Relaxed crystal structures

AlTiSe3 (P63/mmc), relaxed in r2SCAN+rVV10:
{"group": "P6_3/mmc", "cell": {"a": 3.632, "c": 39.327}, "sites": [["Al", "4f", "1/3", "2/3", 0.045], ["Ti", "4f", "1/3", "2/3", 0.2069], ["Se", "2a", 0, 0, 0], ["Se", "2b", 0, 0, 0.25], ["Se", "4f", "1/3", "2/3", 0.5762], ["Se", "4f", "1/3", "2/3", 0.6711]]}

AlTiSe3 (R3m), relaxed in r2SCAN+rVV10:
{"group": "R3m", "cell": {"a": 3.745, "c": 28.057}, "sites": [["Se", "3a", 0, 0, 0], ["Ti", "3a", 0, 0, 0.7156], ["Se", "3a", 0, 0, 0.4371], ["Al", "3a", 0, 0, 0.52], ["Se", "3a", 0, 0, 0.2251]]}

AlTiSe3 (Cmc21), relaxed in r2SCAN+rVV10:
{"group": "Cmc2_1", "cell": {"a": 3.734, "b": 19.894, "c": 6.285}, "sites": [["Se", "4a", 0, 0.2739, 0.5206], ["Ti", "4a", 0, 0.8307, 0.7667], ["Se", "4a", 0, 0.3926, 0.9675], ["Se", "4a", 0, 0.936, 0.5], ["Al", "4a", 0, 0.3816, 0.3408]]}

AlTiSe3 (C2/m), relaxed in r2SCAN+rVV10:
{"group": "C2/m", "cell": {"a": 19.778, "b": 3.711, "c": 6.275, "beta": 88.85}, "sites": [["Ti", "4i", 0.8227, 0, 0.0014], ["Se", "4i", 0.2733, 0, 0.2608], ["Se", "4i", 0.3909, 0, 0.8021], ["Se", "4i", 0.9348, 0, 0.256], ["Al", "4i", 0.3842, 0, 0.4296]]}

ScAlSe3 (C2/m), no spin, relaxed in r2SCAN+rVV10:
{"group": "C2/m", "cell": {"a": 20.424, "b": 3.839, "c": 6.393, "beta": 89.53}, "sites": [["Sc", "4i", 0.8336, 0, -0.0191], ["Se", "4i", 0.279, 0, 0.2389], ["Se", "4i", 0.3931, 0, 0.7672], ["Se", "4i", 0.9375, 0, 0.2488], ["Al", "4i", 0.3854, 0, 0.403]]}

ScAlSe3 (Cmc21), no spin, relaxed in r2SCAN+rVV10:
{"group": "Cmc2_1", "cell": {"a": 3.858, "b": 20.248, "c": 6.38}, "sites": [["Se", "4a", 0, 0.2777, 0.5206], ["Sc", "4a", 0, 0.833, 0.771], ["Se", "4a", 0, 0.3927, 0.9805], ["Se", "4a", 0, 0.9373, 0.4977], ["Al", "4a", 0, 0.3841, 0.3471]]}

AlTiSe3 (P21/m), relaxed in r2SCAN+rVV10:
{"group": "P2_1/m", "cell": {"a": 6.443, "b": 3.677, "c": 36.9, "beta": 93.33}, "sites": [["Ti", "2e", 0.7912, 0.75, 0.9995], ["Ti", "2e", 0.7719, 0.75, 0.081], ["Ti", "2e", 0.7885, 0.75, 0.1601], ["Ti", "2e", 0.3229, 0.25, 0.162], ["Se", "2e", 0.104, 0.75, 0.0441], ["Se", "2e", 0.5959, 0.25, 0.0377], ["Se", "2e", 0.4511, 0.75, 0.1184], ["Se", "2e", 0.9609, 0.25, 0.1192], ["Se", "2e", 0.1488, 0.75, 0.1973], ["Se", "2e", 0.6535, 0.25, 0.2009], ["Se", "2e", 0.5115, 0.75, 0.2854], ["Se", "2e", 0.012, 0.25, 0.2853], ["Al", "2e", 0.8541, 0.75, 0.316], ["Al", "2e", 0.3539, 0.25, 0.3161], ["Se", "2e", 0.8779, 0.75, 0.3787], ["Se", "2e", 0.3778, 0.25, 0.3787], ["Al", "2e", 0.2259, 0.75, 0.4218], ["Al", "2e", 0.726, 0.25, 0.4217], ["Se", "2e", 0.5689, 0.75, 0.4552], ["Se", "2e", 0.0687, 0.25, 0.4552]]}

Al2Se3 (Cmc21), no spin, relaxed in r2SCAN+rVV10:
{"group": "Cmc2_1", "cell": {"a": 3.774, "b": 19.656, "c": 6.183}, "sites": [["Se", "4a", 0, 0.2733, 0.5206], ["Al", "4a", 0, 0.8315, 0.7528], ["Se", "4a", 0, 0.3898, 0.9433], ["Se", "4a", 0, 0.9336, 0.4822], ["Al", "4a", 0, 0.3793, 0.3216]]}

AlTiSe3 (Pnma), relaxed in r2SCAN+rVV10:
{"group": "Pnma", "cell": {"a": 10.398, "b": 3.731, "c": 12.425}, "sites": [["Ti", "4c", 0.079, 0.75, 0.099], ["Se", "4c", 0.9049, 0.25, 0.106], ["Se", "4c", 0.2544, 0.25, 0.1064], ["Se", "4c", 0.0727, 0.75, 0.3253], ["Al", "4c", 0.2065, 0.25, 0.2917]]}

AlTiSe3 (Cmc21), relaxed in r2SCAN+rVV10:
{"group": "Cmc2_1", "cell": {"a": 3.689, "b": 134.951, "c": 6.172}, "sites": [["Ti", "4a", 0, 0.0009, 0.8052], ["Ti", "4a", 0, 0.5229, 0.7898], ["Ti", "4a", 0, 0.0441, 0.7749], ["Ti", "4a", 0, 0.5688, 0.7606], ["Ti", "4a", 0, 0.5683, 0.2615], ["Ti", "4a", 0, 0.0917, 0.75], ["Ti", "4a", 0, 0.6133, 0.738], ["Se", "4a", 0, 0.508, 0.0597], ["Se", "4a", 0, 0.0152, 0.5408], ["Se", "4a", 0, 0.0303, 1.0331], ["Se", "4a", 0, 0.5377, 0.5338], ["Se", "4a", 0, 0.5532, 0.0081], ["Se", "4a", 0, 0.0605, 0.5167], ["Se", "4a", 0, 0.0765, 0.012], ["Se", "4a", 0, 0.5838, 0.5053], ["Se", "4a", 0, 0.5993, 0.9899], ["Se", "4a", 0, 0.1064, 0.4759], ["Se", "4a", 0, 0.1235, 0.9302], ["Se", "4a", 0, 0.6304, 0.4772], ["Al", "4a", 0, 0.1228, 0.3084], ["Se", "4a", 0, 0.6493, 0.9691], ["Se", "4a", 0, 0.1559, 0.4296], ["Al", "4a", 0, 0.1574, 0.8076], ["Al", "4a", 0, 0.6644, 0.2356], ["Se", "4a", 0, 0.1729, 0.0042], ["Se", "4a", 0, 0.6799, 0.5043], ["Al", "4a", 0, 0.1885, 0.7356], ["Al", "4a", 0, 0.6954, 0.3073], ["Se", "4a", 0, 0.697, 0.9294], ["Se", "4a", 0, 0.2036, 0.4687], ["Se", "4a", 0, 0.2229, 0.9688], ["Se", "4a", 0, 0.7295, 0.4295], ["Al", "4a", 0, 0.731, 0.8074], ["Al", "4a", 0, 0.238, 0.2357], ["Se", "4a", 0, 0.7465, 0.0044]]}

AlTiSe3 (P21/m), relaxed in r2SCAN+rVV10:
{"group": "P2_1/m", "cell": {"a": 6.495, "b": 3.741, "c": 9.763, "beta": 104.67}, "sites": [["Al", "2e", 0.9603, 0.25, 0.1196], ["Se", "2e", 0.2478, 0.25, -0.0007], ["Se", "2e", 0.0324, 0.25, 0.3655], ["Se", "2e", 0.5211, 0.75, 0.3283], ["Ti", "2e", 0.3022, 0.75, 0.5066]]}

ScAlSe3 (P21/m), no spin, relaxed in r2SCAN+rVV10:
{"group": "P2_1/m", "cell": {"a": 6.852, "b": 3.865, "c": 9.86, "beta": 104.57}, "sites": [["Al", "2e", 0.9535, 0.25, 0.1134], ["Se", "2e", 0.2355, 0.25, 0.0023], ["Se", "2e", 0.0279, 0.25, 0.3558], ["Se", "2e", 0.52, 0.75, 0.3357], ["Sc", "2e", 0.2827, 0.75, 0.5075]]}

AlTiSe3 (P21/m), relaxed in r2SCAN+rVV10:
{"group": "P2_1/m", "cell": {"a": 6.493, "b": 3.728, "c": 9.505, "beta": 88.45}, "sites": [["Al", "2e", 0.9104, 0.25, 0.1201], ["Se", "2e", 0.2483, 0.25, -0.0023], ["Se", "2e", 0.9229, 0.25, 0.3651], ["Se", "2e", 0.4198, 0.75, 0.3296], ["Ti", "2e", 0.7006, 0.75, 0.5059]]}

AlTiSe3 (Pm), relaxed in r2SCAN+rVV10:
{"group": "Pm", "cell": {"a": 6.473, "b": 3.749, "c": 9.652, "beta": 76.33}, "sites": [["Ti", "1a", 0.324, 0, 0.147], ["Ti", "1b", 0.7726, 0.5, 0.1482], ["Se", "1a", 1.0096, 0, 0.0135], ["Se", "1b", 0.5151, 0.5, 0.9901], ["Se", "1a", 0.5746, 0, 0.3196], ["Se", "1b", 0.0775, 0.5, 0.3049], ["Al", "1a", 0.4907, 0, 0.5687], ["Al", "1b", 0.9993, 0.5, 0.5524], ["Se", "1a", 0.7943, 0, 0.6717], ["Se", "1b", 0.2815, 0.5, 0.6793]]}

AlTiSe3 (P21/m), relaxed in HSE06+D3:
{"group": "P2_1/m", "cell": {"a": 6.368, "b": 3.7, "c": 9.634, "beta": 105.34}, "sites": [["Al", "2e", 0.9594, 0.25, 0.1188], ["Se", "2e", 0.2538, 0.25, 1.0026], ["Se", "2e", 0.0296, 0.25, 0.3662], ["Se", "2e", 0.5159, 0.75, 0.3243], ["Ti", "2e", 0.3021, 0.75, 0.5088]]}

AlTiSe3 (Cmc21), relaxed in HSE06+D3:
{"group": "Cmc2_1", "cell": {"a": 3.72, "b": 19.406, "c": 6.199}, "sites": [["Se", "4a", 0, 0.2732, 0.5206], ["Ti", "4a", 0, 0.8333, 0.7574], ["Se", "4a", 0, 0.3965, 0.9601], ["Se", "4a", 0, 0.9389, 0.4902], ["Al", "4a", 0, 0.382, 0.3342]]}

AlTiSe3 (Pnma), relaxed in r2SCAN+rVV10:
{"group": "Pnma", "cell": {"a": 9.978, "b": 3.665, "c": 23.964}, "sites": [["Al", "4c", 0.1451, 0.25, 0.2179], ["Al", "4c", 0.2304, 0.25, 0.816], ["Ti", "4c", 0.1392, 0.25, 0.4966], ["Ti", "4c", 0.444, 0.25, 0.4509], ["Se", "4c", 0.0996, 0.25, 0.3148], ["Se", "4c", 0.2064, 0.25, 0.7061], ["Se", "4c", 0.2431, 0.25, 0.9297], ["Se", "4c", 0.3765, 0.25, 0.5522], ["Se", "4c", 0.4299, 0.25, 0.0622], ["Se", "4c", 0.4441, 0.25, 0.3364]]}

ScAlSe3 (Pnma), no spin, relaxed in r2SCAN+rVV10:
{"group": "Pnma", "cell": {"a": 10.505, "b": 3.78, "c": 24.328}, "sites": [["Al", "4c", 0.1429, 0.25, 0.2199], ["Al", "4c", 0.2332, 0.25, 0.8149], ["Sc", "4c", 0.1427, 0.25, 0.4947], ["Sc", "4c", 0.4487, 0.25, 0.4394], ["Se", "4c", 0.1084, 0.25, 0.3159], ["Se", "4c", 0.2201, 0.25, 0.7062], ["Se", "4c", 0.2375, 0.25, 0.9246], ["Se", "4c", 0.3805, 0.25, 0.547], ["Se", "4c", 0.4296, 0.25, 0.0603], ["Se", "4c", 0.4411, 0.25, 0.327]]}

AlTiSe3 (P21/m), relaxed in r2SCAN+U+rVV10:
{"group": "P2_1/m", "cell": {"a": 6.549, "b": 3.782, "c": 9.769, "beta": 104.87}, "sites": [["Al", "2e", 0.9596, 0.25, 0.1188], ["Se", "2e", 0.2453, 0.25, 0.9995], ["Se", "2e", 0.032, 0.25, 0.3645], ["Se", "2e", 0.5225, 0.75, 0.33], ["Ti", "2e", 0.2999, 0.75, 0.5072]]}

AlTiSe3 (P212121), relaxed in r2SCAN+U+rVV10:
{"group": "P2_12_12_1", "cell": {"a": 3.706, "b": 10.122, "c": 24.054}, "sites": [["Al", "4a", 0.001, 0.0172, 0.184], ["Al", "4a", 0.0009, 0.6053, 0.7181], ["Ti", "4a", 0.0011, 0.1116, 0.5035], ["Ti", "4a", 0.0036, 0.3068, 0.9464], ["Se", "4a", 0.0007, 0.0073, 0.0721], ["Se", "4a", 0.0009, 0.0398, 0.2939], ["Se", "4a", 0.0011, 0.3073, 0.8338], ["Se", "4a", 0.0009, 0.6491, 0.8148], ["Se", "4a", 0.011, 0.8703, 0.4496], ["Se", "4a", 0.0135, 0.321, 0.5619]]}
